Relaxed surfaces of In2TiZnO6 (Pmmn)

Miller indices refer to the conventional cell with roughly a = 3.4 Å, b = 12.0 Å, c = 5.8 Å. A slab's termination, or an adsorbate's site, needn't be the most stable one. Unless it was free, the lattice is the bulk crystal's, which may come from another functional.

A (001) slab (8 In, 24 O, 4 Ti and 4 Zn atoms), relaxed in r2SCAN:
40
Lattice="3.3715 0 0 0 12.1687 0 0 0 25.3947" pbc="T T F"
O 2.529 7.206 7.371
O 2.529 11.047 7.371
Zn 2.529 9.127 7.513
In 0.843 6.35 8.346
In 0.843 11.904 8.346
O 0.843 3.042 8.394
O 0.843 9.127 8.613
O 2.529 0.968 9.171
Ti 2.529 3.042 9.168
O 2.529 5.116 9.171
O 0.843 7.132 10.385
Ti 0.843 9.127 10.389
O 0.843 11.121 10.385
O 2.529 3.042 10.967
O 2.529 9.127 11.207
In 2.529 0.101 11.265
In 2.529 5.983 11.265
Zn 0.843 3.042 12.073
O 0.843 1.049 12.221
O 0.843 5.035 12.221
O 2.529 7.134 13.174
O 2.529 11.119 13.174
Zn 2.529 9.127 13.322
In 0.843 6.185 14.13
In 0.843 12.068 14.13
O 0.843 3.042 14.187
O 0.843 9.127 14.428
O 2.529 1.048 15.01
Ti 2.529 3.042 15.006
O 2.529 5.036 15.01
O 0.843 7.052 16.224
Ti 0.843 9.127 16.226
O 0.843 11.201 16.224
O 2.529 3.042 16.781
In 2.529 0.265 17.049
In 2.529 5.819 17.049
O 2.529 9.127 17
Zn 0.843 3.042 17.882
O 0.843 1.122 18.024
O 0.843 4.962 18.024

A (012) slab (16 In, 48 O, 8 Ti and 8 Zn atoms), relaxed in r2SCAN:
80
Lattice="3.3715 0 0 0 25.0207 0 0 0 27.44" pbc="T T F"
O 2.529 10.38 7.517
O 0.843 14.353 7.575
O 2.529 16.634 7.915
Zn 2.529 8.538 8.019
O 2.529 6.606 8.248
Ti 2.529 14.818 8.227
In 0.843 11.475 8.27
O 2.529 12.715 8.939
O 0.843 8.665 9.12
In 0.843 6 9.37
In 2.529 17.616 9.651
O 2.529 15.192 10.102
O 0.843 2.631 10.156
O 2.529 23.291 10.173
O 2.529 4.874 10.421
O 0.843 10.982 10.464
O 2.529 19.542 10.73
Zn 2.529 21.473 10.679
Ti 0.843 9.084 10.845
O 0.843 17.331 10.809
Ti 2.529 2.926 10.869
In 0.843 24.437 10.852
In 2.529 12.289 11.062
Zn 0.843 15.254 11.124
O 0.843 7.092 11.242
O 2.529 0.751 11.364
O 2.529 9.222 11.668
O 0.843 13.424 11.809
O 0.843 21.438 11.852
In 0.843 19 12.19
In 2.529 6.201 12.338
O 2.529 3.243 12.631
O 0.843 23.972 12.981
O 0.843 15.918 13.134
O 2.529 11.646 13.206
O 2.529 18.082 13.286
In 2.529 0.391 13.55
O 0.843 5.459 13.46
Ti 0.843 22.081 13.537
Zn 0.843 3.474 13.723
Zn 2.529 9.71 13.717
In 0.843 12.793 13.89
Ti 2.529 16.124 13.903
O 2.529 7.725 13.98
O 0.843 1.539 14.234
O 0.843 20.123 14.154
O 2.529 22.287 14.306
O 2.529 14.233 14.459
O 0.843 9.941 14.809
In 0.843 6.983 15.102
In 2.529 19.205 15.25
O 2.529 16.767 15.588
O 2.529 24.782 15.631
O 0.843 3.963 15.772
O 0.843 12.434 16.076
O 2.529 6.093 16.198
Zn 2.529 22.951 16.316
In 0.843 0.895 16.378
Ti 2.529 4.1 16.595
Ti 0.843 10.258 16.571
In 2.529 13.768 16.588
O 2.529 20.874 16.631
O 0.843 18.663 16.71
Zn 0.843 16.732 16.761
O 2.529 2.202 16.976
O 0.843 8.311 17.019
O 2.529 10.553 17.284
O 0.843 14.914 17.267
O 0.843 23.013 17.338
In 0.843 20.589 17.789
In 2.529 7.184 18.07
O 2.529 4.519 18.32
O 0.843 0.47 18.501
In 2.529 1.709 19.17
O 0.843 6.579 19.192
Ti 0.843 23.387 19.213
Zn 0.843 4.646 19.421
O 0.843 21.571 19.525
O 0.843 2.805 19.923
O 2.529 23.852 19.865
